Relaxed crystal structures

Hf2Zr3Pt3 (P63/mcm), relaxed in r2SCAN:
{"group": "P6_3/mcm", "cell": {"a": 8.221, "c": 5.394}, "sites": [["Hf", "4d", "1/3", "2/3", 0], ["Zr", "6g", 0.2489, 0, 0.25], ["Pt", "6g", 0.5997, 0, 0.25]]}

Zr3Nb2Ir3 (P63/mcm), relaxed in r2SCAN:
{"group": "P6_3/mcm", "cell": {"a": 8.037, "c": 5.272}, "sites": [["Nb", "4d", "1/3", "2/3", 0], ["Zr", "6g", 0.2465, 0, 0.25], ["Ir", "6g", 0.5952, 0, 0.25]]}

Zr3Mo2Ge3 (P63/mcm), relaxed in r2SCAN:
{"group": "P6_3/mcm", "cell": {"a": 7.833, "c": 5.34}, "sites": [["Mo", "4d", "1/3", "2/3", 0], ["Zr", "6g", 0.256, 0, 0.25], ["Ge", "6g", 0.6073, 0, 0.25]]}

Zr3Nb2Sb3 (P63/mcm), relaxed in r2SCAN:
{"group": "P6_3/mcm", "cell": {"a": 8.339, "c": 5.638}, "sites": [["Nb", "4d", "1/3", "2/3", 0], ["Zr", "6g", 0.2545, 0, 0.25], ["Sb", "6g", 0.6103, 0, 0.25]]}

Zr3Nb2Sn3 (P63/mcm), relaxed in r2SCAN:
{"group": "P6_3/mcm", "cell": {"a": 8.375, "c": 5.623}, "sites": [["Nb", "4d", "1/3", "2/3", 0], ["Zr", "6g", 0.2475, 0, 0.25], ["Sn", "6g", 0.6043, 0, 0.25]]}

Hf2Zr3Ga3 (P63/mcm), relaxed in PBEsol:
{"group": "P6_3/mcm", "cell": {"a": 7.984, "c": 5.655}, "sites": [["Hf", "4d", "1/3", "2/3", 0], ["Zr", "6g", 0.2424, 0, 0.25], ["Ga", "6g", 0.6057, 0, 0.25]]}

Zr3Nb2Os3 (P63/mcm), relaxed in PBEsol:
{"group": "P6_3/mcm", "cell": {"a": 7.854, "c": 5.358}, "sites": [["Nb", "4d", "1/3", "2/3", 0], ["Zr", "6g", 0.242, 0, 0.25], ["Os", "6g", 0.5886, 0, 0.25]]}

Zr3Ti2Ir3 (P63/mcm), relaxed in PBEsol:
{"group": "P6_3/mcm", "cell": {"a": 7.854, "c": 5.208}, "sites": [["Ti", "4d", "1/3", "2/3", 0], ["Zr", "6g", 0.2475, 0, 0.25], ["Ir", "6g", 0.5933, 0, 0.25]]}

Sc2Zr3Pt3 (P63/mcm), relaxed in PBEsol:
{"group": "P6_3/mcm", "cell": {"a": 8.058, "c": 5.408}, "sites": [["Sc", "4d", "1/3", "2/3", 0], ["Zr", "6g", 0.2481, 0, 0.25], ["Pt", "6g", 0.6014, 0, 0.25]]}

Hf2Zr3Ir3 (P63/mcm), relaxed in PBEsol:
{"group": "P6_3/mcm", "cell": {"a": 7.939, "c": 5.486}, "sites": [["Hf", "4d", "1/3", "2/3", 0], ["Zr", "6g", 0.2438, 0, 0.25], ["Ir", "6g", 0.5999, 0, 0.25]]}

Zr3V2Sn3 (P63/mcm), relaxed in r2SCAN:
{"group": "P6_3/mcm", "cell": {"a": 8.258, "c": 5.528}, "sites": [["V", "4d", "1/3", "2/3", 0], ["Zr", "6g", 0.2388, 0, 0.25], ["Sn", "6g", 0.5981, 0, 0.25]]}
